Relaxed structures from a DFT study of an adlayer of atomic F on Al-terminated Al3Ti(110)

They can include metastable forms and reference structures, such as a clean host or a free molecule. Learned potentials proposed many of the starting structures, and made any amorphous part.

A slab (Al66F18Ti18), relaxed in rev-vdW-DF2 with the first 48 atoms held:
102
Lattice="10.842 0 0 -2.7105 12.9145 0 0 0 22.5" pbc="T T F"
Al 1.355 2.152 6
Al 4.066 2.152 6
Al 6.776 2.152 6
Al 9.487 2.152 6
Al -1.355 6.457 6
Al 1.355 6.457 6
Al 4.066 6.457 6
Al 6.776 6.457 6
Al -1.355 10.762 6
Al 1.355 10.762 6
Al 4.066 10.762 6
Al 6.776 10.762 6
Al 0 0 7.355
Ti 2.711 0 7.355
Al 5.421 0 7.355
Ti 8.132 0 7.355
Ti 0 4.305 7.355
Al 2.71 4.305 7.355
Ti 5.421 4.305 7.355
Al 8.132 4.305 7.355
Al 0 8.61 7.355
Ti 2.711 8.61 7.355
Al 5.421 8.61 7.355
Ti 8.131 8.61 7.355
Al 1.355 2.152 8.71
Al 4.066 2.152 8.71
Al 6.776 2.152 8.71
Al 9.487 2.152 8.71
Al -1.355 6.457 8.71
Al 1.355 6.457 8.71
Al 4.066 6.457 8.71
Al 6.776 6.457 8.71
Al -1.355 10.762 8.71
Al 1.355 10.762 8.71
Al 4.066 10.762 8.71
Al 6.776 10.762 8.71
Ti 0 0 10.066
Al 2.711 0 10.066
Ti 5.421 0 10.066
Al 8.132 0 10.066
Al 0 4.305 10.066
Ti 2.71 4.305 10.066
Al 5.421 4.305 10.066
Ti 8.132 4.305 10.066
Ti 0 8.61 10.066
Al 2.711 8.61 10.066
Ti 5.421 8.61 10.066
Al 8.131 8.61 10.066
Al 1.377 2.193 11.431
Al 4.091 2.173 11.407
Al -1.349 6.429 11.415
Al 1.381 6.463 11.428
Al 1.36 10.792 11.388
Al 6.803 2.12 11.482
Al 9.498 2.163 11.518
Al 4.084 6.435 11.524
Al 6.794 6.428 11.499
Al 6.769 10.741 11.479
Al -1.364 10.771 11.542
Al 4.077 10.782 11.528
Ti 2.709 0.04 12.703
Al -0.002 0.056 12.741
Ti 0.052 4.342 12.731
Ti 2.752 8.646 12.749
Al 5.411 8.557 12.72
Ti 8.084 8.631 12.745
Al 2.644 12.859 12.704
Ti 5.448 12.909 12.709
Al 2.751 4.256 12.801
Ti 5.508 4.275 12.751
Al 8.212 4.307 12.762
Al 0.143 8.567 12.789
Al 4.079 1.978 14.131
F -1.171 8.004 14.056
Al 1.275 10.77 14.142
Al 1.341 2.143 14.212
Al 1.642 6.396 14.191
Al 6.549 6.418 14.243
Al 7.078 2.228 14.266
Al 7.06 11.042 14.288
F 7.679 0.551 14.603
Al 3.887 10.241 14.648
F 5.655 4.905 14.708
Al -1.051 6.014 14.68
F 7.694 9.428 14.659
Al -1.018 12.016 14.819
Al 9.879 3.35 14.985
Al 3.845 7.65 15
F 8.068 6.432 15.25
F 5.498 10.901 15.238
F 5.553 2.092 15.274
F 2.818 2.463 15.385
F 2.655 11.309 15.409
F 0.36 6.772 15.538
F 8.27 2.722 15.575
F 5.512 7.177 15.555
F 0.01 10.731 15.609
F 0.136 2.104 15.723
F 2.909 6.292 15.683
F 8.257 11.643 15.651
F 9.767 4.741 16.122
F 3.886 9.065 16.134

A slab (Al66F18Ti18), relaxed in rev-vdW-DF2 with the first 48 atoms held:
102
Lattice="10.842 0 0 -2.7105 12.9145 0 0 0 22.5" pbc="T T F"
Al 1.355 2.152 6
Al 4.066 2.152 6
Al 6.776 2.152 6
Al 9.487 2.152 6
Al -1.355 6.457 6
Al 1.355 6.457 6
Al 4.066 6.457 6
Al 6.776 6.457 6
Al -1.355 10.762 6
Al 1.355 10.762 6
Al 4.066 10.762 6
Al 6.776 10.762 6
Al 0 0 7.355
Ti 2.711 0 7.355
Al 5.421 0 7.355
Ti 8.132 0 7.355
Ti 0 4.305 7.355
Al 2.71 4.305 7.355
Ti 5.421 4.305 7.355
Al 8.132 4.305 7.355
Al 0 8.61 7.355
Ti 2.711 8.61 7.355
Al 5.421 8.61 7.355
Ti 8.131 8.61 7.355
Al 1.355 2.152 8.71
Al 4.066 2.152 8.71
Al 6.776 2.152 8.71
Al 9.487 2.152 8.71
Al -1.355 6.457 8.71
Al 1.355 6.457 8.71
Al 4.066 6.457 8.71
Al 6.776 6.457 8.71
Al -1.355 10.762 8.71
Al 1.355 10.762 8.71
Al 4.066 10.762 8.71
Al 6.776 10.762 8.71
Ti 0 0 10.066
Al 2.711 0 10.066
Ti 5.421 0 10.066
Al 8.132 0 10.066
Al 0 4.305 10.066
Ti 2.71 4.305 10.066
Al 5.421 4.305 10.066
Ti 8.132 4.305 10.066
Ti 0 8.61 10.066
Al 2.711 8.61 10.066
Ti 5.421 8.61 10.066
Al 8.131 8.61 10.066
Al 6.801 2.139 11.416
Al 1.378 2.192 11.43
Al 4.067 2.157 11.393
Al 1.375 6.455 11.415
Al 1.355 10.789 11.417
Al 9.516 2.128 11.487
Al -1.351 6.443 11.473
Al 4.07 6.412 11.512
Al 6.772 10.747 11.455
Al -1.366 10.805 11.512
Al 4.069 10.758 11.487
Al 6.788 6.461 11.556
Ti 5.492 4.212 12.642
Ti 5.466 12.895 12.636
Ti 2.717 0.056 12.716
Al 8.171 4.214 12.738
Ti 0.022 4.306 12.716
Al 5.383 8.519 12.706
Ti 2.754 8.634 12.742
Ti 8.129 8.656 12.723
Al -0.007 0.068 12.756
Al 5.333 0.066 12.809
Al 2.746 4.308 12.834
Al 0.154 8.599 12.792
F 6.74 0.101 14.044
F -1.152 8.513 14.042
Al 1.366 2.077 14.206
Al 4.091 2.2 14.196
Al 1.457 6.418 14.189
Al 1.327 10.805 14.171
Al 6.958 11.054 14.293
Al 6.518 5.693 14.607
F 7.376 9.343 14.579
Al -1.092 5.654 14.736
Al 6.555 3.029 14.786
Al 9.752 2.993 14.783
Al 3.867 10.067 14.752
Al -1.03 11.954 14.784
Al 3.859 7.414 14.882
F 8.136 6.429 15.139
F 8.147 2.248 15.298
F 5.406 10.914 15.277
F 2.714 2.494 15.425
F 2.643 11.136 15.526
F 0.057 1.892 15.638
F 5.363 1.965 15.622
F 2.717 6.254 15.646
F 0.114 6.696 15.556
F 5.405 6.728 15.58
F 0.014 10.693 15.578
F 8.247 11.498 15.6
F 9.581 4.348 16.045
F 6.686 4.405 15.988
F 3.997 8.807 16.095

A slab (Al66F18Ti18), relaxed in rev-vdW-DF2 with the first 48 atoms held:
102
Lattice="10.842 0 0 -2.7105 12.9145 0 0 0 22.5" pbc="T T F"
Al 1.355 2.152 6
Al 4.066 2.152 6
Al 6.776 2.152 6
Al 9.487 2.152 6
Al -1.355 6.457 6
Al 1.355 6.457 6
Al 4.066 6.457 6
Al 6.776 6.457 6
Al -1.355 10.762 6
Al 1.355 10.762 6
Al 4.066 10.762 6
Al 6.776 10.762 6
Al 0 0 7.355
Ti 2.711 0 7.355
Al 5.421 0 7.355
Ti 8.132 0 7.355
Ti 0 4.305 7.355
Al 2.71 4.305 7.355
Ti 5.421 4.305 7.355
Al 8.132 4.305 7.355
Al 0 8.61 7.355
Ti 2.711 8.61 7.355
Al 5.421 8.61 7.355
Ti 8.131 8.61 7.355
Al 1.355 2.152 8.71
Al 4.066 2.152 8.71
Al 6.776 2.152 8.71
Al 9.487 2.152 8.71
Al -1.355 6.457 8.71
Al 1.355 6.457 8.71
Al 4.066 6.457 8.71
Al 6.776 6.457 8.71
Al -1.355 10.762 8.71
Al 1.355 10.762 8.71
Al 4.066 10.762 8.71
Al 6.776 10.762 8.71
Ti 0 0 10.066
Al 2.711 0 10.066
Ti 5.421 0 10.066
Al 8.132 0 10.066
Al 0 4.305 10.066
Ti 2.71 4.305 10.066
Al 5.421 4.305 10.066
Ti 8.132 4.305 10.066
Ti 0 8.61 10.066
Al 2.711 8.61 10.066
Ti 5.421 8.61 10.066
Al 8.131 8.61 10.066
Al 1.364 2.174 11.406
Al 1.398 6.441 11.408
Al 6.793 6.465 11.365
Al 1.361 10.773 11.406
Al 6.809 2.143 11.521
Al 4.077 2.159 11.466
Al 9.5 2.15 11.534
Al -1.344 6.451 11.46
Al -1.372 10.787 11.458
Al 4.067 10.786 11.545
Al 6.757 10.75 11.484
Al 4.109 6.433 11.57
Ti 2.703 0.008 12.715
Al 5.384 0.021 12.688
Ti 0.033 4.346 12.734
Al 8.188 4.371 12.736
Al 0.194 8.572 12.746
Ti 2.782 8.616 12.729
Al 5.452 8.58 12.715
Al -0.002 0.05 12.758
Ti 8.127 0.011 12.775
Ti 5.506 4.23 12.768
Al 2.71 4.321 12.782
Ti 8.129 8.659 12.757
Al 6.843 6.426 13.992
F -1.081 8.488 14.005
Al 1.363 2.235 14.144
Al 1.42 10.705 14.142
Al 1.505 6.46 14.182
Al 6.982 11.046 14.339
Al 6.694 1.835 14.469
F 5.659 3.372 14.591
Al 3.805 1.099 14.709
F 7.633 9.439 14.669
Al -1.018 11.862 14.75
F 7.742 0.355 14.759
Al 9.706 3.128 14.83
Al -1.037 5.756 14.788
Al 3.958 7.29 14.778
Al 3.934 9.944 14.775
F 5.504 6.44 15.275
F 8.222 6.537 15.253
F 5.475 10.758 15.342
F 8.04 2.641 15.424
F 2.753 2.323 15.532
F 0.051 10.617 15.522
F 2.72 11.038 15.55
F 0.019 1.96 15.573
F 2.805 6.168 15.584
F 0.219 6.767 15.582
F 5.356 1.223 15.662
F 8.28 11.619 15.656
F 9.667 4.473 16.109
F 4.152 8.616 16.058

A slab (Al66F21Ti18), relaxed in rev-vdW-DF2 with the first 48 atoms held:
105
Lattice="10.842 0 0 -2.7105 12.9145 0 0 0 22.5" pbc="T T F"
Al 1.355 2.152 6
Al 4.066 2.152 6
Al 6.776 2.152 6
Al 9.487 2.152 6
Al -1.355 6.457 6
Al 1.355 6.457 6
Al 4.066 6.457 6
Al 6.776 6.457 6
Al -1.355 10.762 6
Al 1.355 10.762 6
Al 4.066 10.762 6
Al 6.776 10.762 6
Al 0 0 7.355
Ti 2.711 0 7.355
Al 5.421 0 7.355
Ti 8.132 0 7.355
Ti 0 4.305 7.355
Al 2.71 4.305 7.355
Ti 5.421 4.305 7.355
Al 8.132 4.305 7.355
Al 0 8.61 7.355
Ti 2.711 8.61 7.355
Al 5.421 8.61 7.355
Ti 8.131 8.61 7.355
Al 1.355 2.152 8.71
Al 4.066 2.152 8.71
Al 6.776 2.152 8.71
Al 9.487 2.152 8.71
Al -1.355 6.457 8.71
Al 1.355 6.457 8.71
Al 4.066 6.457 8.71
Al 6.776 6.457 8.71
Al -1.355 10.762 8.71
Al 1.355 10.762 8.71
Al 4.066 10.762 8.71
Al 6.776 10.762 8.71
Ti 0 0 10.066
Al 2.711 0 10.066
Ti 5.421 0 10.066
Al 8.132 0 10.066
Al 0 4.305 10.066
Ti 2.71 4.305 10.066
Al 5.421 4.305 10.066
Ti 8.132 4.305 10.066
Ti 0 8.61 10.066
Al 2.711 8.61 10.066
Ti 5.421 8.61 10.066
Al 8.131 8.61 10.066
Al 6.795 2.134 11.42
Al 1.396 2.201 11.435
Al 4.072 2.154 11.402
Al 1.351 6.473 11.388
Al 9.464 6.457 11.446
Al 1.346 10.776 11.407
Al 9.508 2.139 11.519
Al 4.058 6.417 11.477
Al 6.767 6.452 11.545
Al -1.362 10.777 11.482
Al 4.054 10.765 11.482
Al 6.769 10.765 11.551
Ti 5.473 4.218 12.642
Ti 2.673 0.035 12.737
Al 0.08 0.129 12.698
Ti 0.004 4.376 12.679
Al 5.316 8.509 12.702
Ti 2.705 8.618 12.746
Ti 8.102 8.618 12.679
Ti 5.442 12.912 12.696
Al 5.285 0.069 12.801
Al 8.158 4.193 12.762
Al 2.784 4.427 12.809
Al 0.093 8.625 12.797
F 6.609 0.105 14.043
F -1.238 8.55 14.055
Al 3.92 2.216 14.183
Al 1.352 6.465 14.155
Al 1.335 10.817 14.153
Al 6.742 10.755 14.341
F 0.614 3.184 14.414
F 7.071 8.959 14.502
F 6.359 12.516 14.537
Al 9.586 2.813 14.74
Al -1.169 5.649 14.735
Al 6.462 5.627 14.65
Al 6.44 2.983 14.788
Al 3.782 7.247 14.844
Al 1.392 1.469 14.903
Al 3.705 9.873 14.881
Al -1.051 11.709 14.866
F 8.072 6.36 15.213
F 7.979 2.2 15.361
F 5.297 10.511 15.428
F 8.217 10.982 15.382
F 5.229 1.937 15.579
F 2.694 2.459 15.649
F 2.602 6.129 15.6
F 0.019 6.678 15.58
F 5.338 6.667 15.599
F 0.066 10.506 15.574
F 2.607 11.088 15.587
F 10.498 1.567 15.678
F 9.606 4.228 15.93
F 6.591 4.347 16.018
F 1.599 0.074 16.146
F 3.743 8.571 16.157

A slab (Al66F21Ti18), relaxed in rev-vdW-DF2 with the first 48 atoms held:
105
Lattice="10.842 0 0 -2.7105 12.9145 0 0 0 22.5" pbc="T T F"
Al 1.355 2.152 6
Al 4.066 2.152 6
Al 6.776 2.152 6
Al 9.487 2.152 6
Al -1.355 6.457 6
Al 1.355 6.457 6
Al 4.066 6.457 6
Al 6.776 6.457 6
Al -1.355 10.762 6
Al 1.355 10.762 6
Al 4.066 10.762 6
Al 6.776 10.762 6
Al 0 0 7.355
Ti 2.711 0 7.355
Al 5.421 0 7.355
Ti 8.132 0 7.355
Ti 0 4.305 7.355
Al 2.71 4.305 7.355
Ti 5.421 4.305 7.355
Al 8.132 4.305 7.355
Al 0 8.61 7.355
Ti 2.711 8.61 7.355
Al 5.421 8.61 7.355
Ti 8.131 8.61 7.355
Al 1.355 2.152 8.71
Al 4.066 2.152 8.71
Al 6.776 2.152 8.71
Al 9.487 2.152 8.71
Al -1.355 6.457 8.71
Al 1.355 6.457 8.71
Al 4.066 6.457 8.71
Al 6.776 6.457 8.71
Al -1.355 10.762 8.71
Al 1.355 10.762 8.71
Al 4.066 10.762 8.71
Al 6.776 10.762 8.71
Ti 0 0 10.066
Al 2.711 0 10.066
Ti 5.421 0 10.066
Al 8.132 0 10.066
Al 0 4.305 10.066
Ti 2.71 4.305 10.066
Al 5.421 4.305 10.066
Ti 8.132 4.305 10.066
Ti 0 8.61 10.066
Al 2.711 8.61 10.066
Ti 5.421 8.61 10.066
Al 8.131 8.61 10.066
Al 6.796 2.134 11.421
Al 1.397 2.201 11.434
Al 4.073 2.154 11.402
Al 1.351 6.474 11.388
Al 9.465 6.457 11.445
Al 1.347 10.776 11.408
Al 9.509 2.139 11.518
Al 4.058 6.417 11.477
Al 6.767 6.453 11.545
Al -1.361 10.777 11.481
Al 4.055 10.765 11.482
Al 6.77 10.766 11.549
Ti 5.473 4.218 12.641
Ti 2.673 0.036 12.737
Al 0.081 0.128 12.696
Ti 0.004 4.376 12.679
Al 5.316 8.51 12.701
Ti 2.706 8.619 12.746
Ti 8.104 8.617 12.677
Ti 5.444 12.912 12.697
Al 5.285 0.068 12.802
Al 8.159 4.194 12.761
Al 2.784 4.427 12.808
Al 0.093 8.624 12.796
F 6.61 0.104 14.043
F -1.239 8.551 14.055
Al 3.92 2.216 14.183
Al 1.354 6.466 14.155
Al 1.333 10.817 14.153
Al 6.737 10.756 14.341
F 0.613 3.184 14.415
F 7.063 8.959 14.498
F 6.36 12.519 14.538
Al 6.463 5.63 14.648
Al 9.586 2.814 14.741
Al -1.169 5.651 14.734
Al 6.439 2.986 14.787
Al 3.782 7.248 14.844
Al 1.392 1.468 14.902
Al 3.702 9.874 14.881
Al -1.056 11.708 14.863
F 8.072 6.363 15.211
F 7.977 2.204 15.363
F 5.294 10.514 15.429
F 8.215 10.978 15.378
F 5.229 1.938 15.577
F 2.694 2.458 15.649
F 2.602 6.129 15.599
F 0.02 6.678 15.579
F 5.337 6.67 15.597
F 0.064 10.507 15.571
F 2.604 11.09 15.586
F 10.497 1.566 15.675
F 9.606 4.229 15.93
F 6.59 4.351 16.017
F 1.596 0.073 16.144
F 3.74 8.572 16.157

A slab (Al66F21Ti18), relaxed in rev-vdW-DF2 with the first 48 atoms held:
105
Lattice="10.842 0 0 -2.7105 12.9145 0 0 0 22.5" pbc="T T F"
Al 1.355 2.152 6
Al 4.066 2.152 6
Al 6.776 2.152 6
Al 9.487 2.152 6
Al -1.355 6.457 6
Al 1.355 6.457 6
Al 4.066 6.457 6
Al 6.776 6.457 6
Al -1.355 10.762 6
Al 1.355 10.762 6
Al 4.066 10.762 6
Al 6.776 10.762 6
Al 0 0 7.355
Ti 2.711 0 7.355
Al 5.421 0 7.355
Ti 8.132 0 7.355
Ti 0 4.305 7.355
Al 2.71 4.305 7.355
Ti 5.421 4.305 7.355
Al 8.132 4.305 7.355
Al 0 8.61 7.355
Ti 2.711 8.61 7.355
Al 5.421 8.61 7.355
Ti 8.131 8.61 7.355
Al 1.355 2.152 8.71
Al 4.066 2.152 8.71
Al 6.776 2.152 8.71
Al 9.487 2.152 8.71
Al -1.355 6.457 8.71
Al 1.355 6.457 8.71
Al 4.066 6.457 8.71
Al 6.776 6.457 8.71
Al -1.355 10.762 8.71
Al 1.355 10.762 8.71
Al 4.066 10.762 8.71
Al 6.776 10.762 8.71
Ti 0 0 10.066
Al 2.711 0 10.066
Ti 5.421 0 10.066
Al 8.132 0 10.066
Al 0 4.305 10.066
Ti 2.71 4.305 10.066
Al 5.421 4.305 10.066
Ti 8.132 4.305 10.066
Ti 0 8.61 10.066
Al 2.711 8.61 10.066
Ti 5.421 8.61 10.066
Al 8.131 8.61 10.066
Al 4.073 2.114 11.408
Al 6.776 2.138 11.44
Al 1.321 6.488 11.373
Al 9.46 6.488 11.419
Al 1.346 10.749 11.396
Al 9.495 2.15 11.532
Al 1.363 2.2 11.507
Al 4.016 6.391 11.494
Al 6.74 6.469 11.485
Al -1.361 10.759 11.475
Al 4.062 10.752 11.501
Al 6.779 10.779 11.511
Ti 5.467 4.26 12.62
Ti -0.072 4.409 12.643
Ti 8.106 8.605 12.609
Ti 8.156 0.006 12.704
Al 0.061 0.123 12.694
Al 8.132 4.356 12.701
Al 5.3 8.488 12.731
Al 2.566 4.333 12.778
Al 0.073 8.559 12.811
Ti 2.698 8.589 12.771
Ti -0.023 12.906 12.781
Al 2.609 12.879 12.768
F 6.62 0.114 14.056
F -1.316 8.533 14.053
Al 1.319 10.761 14.146
F 3.794 3.744 14.17
Al 1.334 6.376 14.155
F 6.679 8.84 14.225
Al 6.603 10.804 14.234
Al 3.874 1.842 14.342
Al 6.666 2.922 14.633
Al 6.517 5.63 14.647
F 6.392 12.559 14.6
Al 9.828 2.99 14.661
Al -1.16 5.636 14.755
Al -1.159 11.44 14.751
Al 3.742 7.24 14.877
Al 3.654 9.841 14.915
Al 1.46 1.144 14.953
F 8.215 2.202 15.198
F 8.073 6.397 15.247
F 8.107 10.668 15.231
F 5.244 10.529 15.416
F 5.342 1.996 15.451
F 0.022 10.361 15.537
F 2.615 6.054 15.596
F 5.307 6.588 15.586
F 0.033 6.69 15.569
F 2.553 11.053 15.623
F 0.008 1.92 15.7
F 2.715 2.107 15.825
F 6.643 4.264 15.917
F 9.567 4.293 16.003
F -1.378 12.654 16.122
F 3.751 8.543 16.206

A slab (Al66F24Ti18), relaxed in rev-vdW-DF2 with the first 48 atoms held:
108
Lattice="10.842 0 0 -2.7105 12.9145 0 0 0 22.5" pbc="T T F"
Al 1.355 2.152 6
Al 4.066 2.152 6
Al 6.776 2.152 6
Al 9.487 2.152 6
Al -1.355 6.457 6
Al 1.355 6.457 6
Al 4.066 6.457 6
Al 6.776 6.457 6
Al -1.355 10.762 6
Al 1.355 10.762 6
Al 4.066 10.762 6
Al 6.776 10.762 6
Al 0 0 7.355
Ti 2.711 0 7.355
Al 5.421 0 7.355
Ti 8.132 0 7.355
Ti 0 4.305 7.355
Al 2.71 4.305 7.355
Ti 5.421 4.305 7.355
Al 8.132 4.305 7.355
Al 0 8.61 7.355
Ti 2.711 8.61 7.355
Al 5.421 8.61 7.355
Ti 8.131 8.61 7.355
Al 1.355 2.152 8.71
Al 4.066 2.152 8.71
Al 6.776 2.152 8.71
Al 9.487 2.152 8.71
Al -1.355 6.457 8.71
Al 1.355 6.457 8.71
Al 4.066 6.457 8.71
Al 6.776 6.457 8.71
Al -1.355 10.762 8.71
Al 1.355 10.762 8.71
Al 4.066 10.762 8.71
Al 6.776 10.762 8.71
Ti 0 0 10.066
Al 2.711 0 10.066
Ti 5.421 0 10.066
Al 8.132 0 10.066
Al 0 4.305 10.066
Ti 2.71 4.305 10.066
Al 5.421 4.305 10.066
Ti 8.132 4.305 10.066
Ti 0 8.61 10.066
Al 2.711 8.61 10.066
Ti 5.421 8.61 10.066
Al 8.131 8.61 10.066
Al 1.339 6.452 11.331
Al 1.386 2.142 11.421
Al 6.794 2.154 11.387
Al 1.303 10.739 11.405
Al -1.388 10.783 11.443
Al 4.096 2.122 11.488
Al 9.49 2.142 11.533
Al 4.066 6.432 11.486
Al 9.452 6.486 11.502
Al 4.049 10.774 11.517
Al 6.766 10.778 11.48
Al 6.764 6.464 11.553
Ti 5.485 4.325 12.718
Al 8.181 4.273 12.744
Ti -0.011 4.37 12.691
Ti 2.669 8.518 12.712
Al -2.655 12.903 12.686
Al 2.604 12.855 12.7
Ti 5.449 12.911 12.729
Al 2.642 4.441 12.761
Al 0.015 8.459 12.761
Ti 8.02 8.598 12.774
Al 5.316 8.653 12.75
Ti -0.007 12.9 12.776
Al 1.273 6.427 14.139
F -0.967 9.315 14.129
F 6.624 0.57 14.166
Al 6.706 2.404 14.197
F 3.5 3.592 14.17
Al 6.593 10.685 14.228
F 0.576 2.938 14.3
F 2.015 9.906 14.327
Al 6.727 6.481 14.407
F 5.671 4.994 14.641
F 6.058 12.346 14.628
Al 3.719 1.732 14.741
F 7.749 7.969 14.696
Al -1.13 11.186 14.704
Al 9.598 2.751 14.751
Al 1.163 1.111 14.932
Al -1.124 5.484 14.895
Al 3.704 7.289 14.893
Al 3.802 9.944 14.893
Al 1.45 11.756 14.942
F 8.063 10.604 15.268
F 5.314 2.408 15.355
F 7.959 2.367 15.488
F 8.023 5.756 15.501
F 5.408 7.146 15.52
F 2.64 6.08 15.619
F 5.468 10.151 15.575
F 10.353 1.425 15.699
F -0.071 6.688 15.655
F 3.126 11.39 15.706
F 2.344 2.093 15.931
F 0.246 10.771 15.902
F 4.151 0.318 15.975
F 9.848 4.054 16.028
F -1.487 12.559 15.976
F 3.446 8.656 16.122

A slab (Al66F24Ti18), relaxed in rev-vdW-DF2 with the first 48 atoms held:
108
Lattice="10.842 0 0 -2.7105 12.9145 0 0 0 22.5" pbc="T T F"
Al 1.355 2.152 6
Al 4.066 2.152 6
Al 6.776 2.152 6
Al 9.487 2.152 6
Al -1.355 6.457 6
Al 1.355 6.457 6
Al 4.066 6.457 6
Al 6.776 6.457 6
Al -1.355 10.762 6
Al 1.355 10.762 6
Al 4.066 10.762 6
Al 6.776 10.762 6
Al 0 0 7.355
Ti 2.711 0 7.355
Al 5.421 0 7.355
Ti 8.132 0 7.355
Ti 0 4.305 7.355
Al 2.71 4.305 7.355
Ti 5.421 4.305 7.355
Al 8.132 4.305 7.355
Al 0 8.61 7.355
Ti 2.711 8.61 7.355
Al 5.421 8.61 7.355
Ti 8.131 8.61 7.355
Al 1.355 2.152 8.71
Al 4.066 2.152 8.71
Al 6.776 2.152 8.71
Al 9.487 2.152 8.71
Al -1.355 6.457 8.71
Al 1.355 6.457 8.71
Al 4.066 6.457 8.71
Al 6.776 6.457 8.71
Al -1.355 10.762 8.71
Al 1.355 10.762 8.71
Al 4.066 10.762 8.71
Al 6.776 10.762 8.71
Ti 0 0 10.066
Al 2.711 0 10.066
Ti 5.421 0 10.066
Al 8.132 0 10.066
Al 0 4.305 10.066
Ti 2.71 4.305 10.066
Al 5.421 4.305 10.066
Ti 8.132 4.305 10.066
Ti 0 8.61 10.066
Al 2.711 8.61 10.066
Ti 5.421 8.61 10.066
Al 8.131 8.61 10.066
Al 1.341 6.447 11.335
Al 1.372 2.142 11.441
Al 6.795 2.199 11.428
Al 6.75 6.47 11.419
Al 9.454 6.455 11.419
Al 4.083 2.134 11.468
Al 4.07 6.468 11.453
Al 1.315 10.741 11.46
Al -1.381 10.763 11.492
Al 4.041 10.789 11.491
Al 6.777 10.786 11.476
Al 9.487 2.15 11.58
Ti 5.482 4.348 12.603
Al 0.041 0.018 12.689
Al 5.315 0.029 12.732
Ti -0.031 4.385 12.719
Al 2.662 4.41 12.726
Al 0.032 8.434 12.718
Ti 2.695 8.492 12.721
Ti 8.048 8.547 12.706
Al 5.312 8.718 12.717
Ti 8.157 0.009 12.75
Al 8.139 4.412 12.796
Ti 0.006 12.881 12.803
F 6.562 0.499 13.99
F 3.915 4.18 14.036
F -1.175 8.695 14.048
Al 1.289 6.393 14.145
Al 6.631 10.766 14.177
F 0.662 2.968 14.388
F 7.19 7.69 14.404
F 2.035 9.705 14.465
Al 9.589 2.735 14.686
Al 6.506 3.024 14.667
Al 6.788 5.937 14.725
Al -1.183 11.396 14.711
F 5.988 12.343 14.695
Al 3.731 7.111 14.806
Al 1.175 1.211 14.916
Al 3.788 1.25 14.896
Al 3.94 9.784 14.912
Al 1.473 11.454 14.875
Al -1.014 5.478 14.995
F 8.128 10.545 15.186
F 7.957 2.254 15.377
F 5.171 2.203 15.545
F 5.254 6.513 15.525
F 5.608 10.052 15.542
F 2.581 5.995 15.571
F 3.239 11.259 15.616
F 10.344 1.43 15.665
F 8.325 6.082 15.746
F 0.101 6.672 15.697
F 6.499 4.397 15.844
F 0.09 10.595 15.768
F 2.48 2.02 15.937
F 9.811 3.993 16.047
F -1.52 12.628 16.022
F 3.65 8.465 16.104
F 1.44 12.841 16.108

A slab (Al66F24Ti18), relaxed in rev-vdW-DF2 with the first 48 atoms held:
108
Lattice="10.842 0 0 -2.7105 12.9145 0 0 0 22.5" pbc="T T F"
Al 1.355 2.152 6
Al 4.066 2.152 6
Al 6.776 2.152 6
Al 9.487 2.152 6
Al -1.355 6.457 6
Al 1.355 6.457 6
Al 4.066 6.457 6
Al 6.776 6.457 6
Al -1.355 10.762 6
Al 1.355 10.762 6
Al 4.066 10.762 6
Al 6.776 10.762 6
Al 0 0 7.355
Ti 2.711 0 7.355
Al 5.421 0 7.355
Ti 8.132 0 7.355
Ti 0 4.305 7.355
Al 2.71 4.305 7.355
Ti 5.421 4.305 7.355
Al 8.132 4.305 7.355
Al 0 8.61 7.355
Ti 2.711 8.61 7.355
Al 5.421 8.61 7.355
Ti 8.131 8.61 7.355
Al 1.355 2.152 8.71
Al 4.066 2.152 8.71
Al 6.776 2.152 8.71
Al 9.487 2.152 8.71
Al -1.355 6.457 8.71
Al 1.355 6.457 8.71
Al 4.066 6.457 8.71
Al 6.776 6.457 8.71
Al -1.355 10.762 8.71
Al 1.355 10.762 8.71
Al 4.066 10.762 8.71
Al 6.776 10.762 8.71
Ti 0 0 10.066
Al 2.711 0 10.066
Ti 5.421 0 10.066
Al 8.132 0 10.066
Al 0 4.305 10.066
Ti 2.71 4.305 10.066
Al 5.421 4.305 10.066
Ti 8.132 4.305 10.066
Ti 0 8.61 10.066
Al 2.711 8.61 10.066
Ti 5.421 8.61 10.066
Al 8.131 8.61 10.066
Al 1.34 6.451 11.331
Al 1.385 2.141 11.42
Al 6.794 2.155 11.387
Al 1.303 10.739 11.406
Al -1.388 10.782 11.444
Al 4.096 2.122 11.487
Al 9.489 2.142 11.535
Al 4.066 6.431 11.49
Al 9.452 6.485 11.499
Al 4.049 10.774 11.513
Al 6.766 10.78 11.478
Al 6.763 6.464 11.553
Ti 5.49 4.325 12.72
Al 8.181 4.278 12.746
Ti -0.011 4.37 12.693
Ti 2.669 8.521 12.711
Al -2.656 12.903 12.686
Al 2.602 12.857 12.7
Ti 5.449 12.909 12.728
Al 2.643 4.437 12.764
Al 0.016 8.458 12.76
Ti 8.022 8.597 12.768
Al 5.316 8.661 12.751
Ti -0.008 12.898 12.776
Al 1.271 6.425 14.136
F -0.967 9.308 14.128
F 6.623 0.566 14.164
Al 6.707 2.401 14.194
F 3.491 3.583 14.174
Al 6.589 10.68 14.23
F 0.581 2.936 14.299
F 2.02 9.903 14.327
Al 6.732 6.46 14.406
F 5.665 4.98 14.649
F 6.057 12.341 14.628
Al 3.718 1.727 14.742
Al 9.602 2.748 14.749
F 7.749 7.952 14.685
Al -1.129 11.181 14.701
Al 1.164 1.106 14.932
Al -1.122 5.479 14.902
Al 3.707 7.281 14.884
Al 3.804 9.936 14.902
Al 1.452 11.753 14.942
F 8.064 10.595 15.263
F 5.315 2.403 15.352
F 7.962 2.363 15.483
F 8.023 5.747 15.512
F 5.412 7.14 15.507
F 2.644 6.074 15.613
F 5.47 10.148 15.584
F 10.354 1.42 15.697
F -0.073 6.686 15.66
F 3.129 11.385 15.71
F 2.344 2.084 15.936
F 0.247 10.766 15.898
F 4.154 0.313 15.975
F 9.852 4.047 16.03
F -1.489 12.551 15.974
F 3.45 8.644 16.122
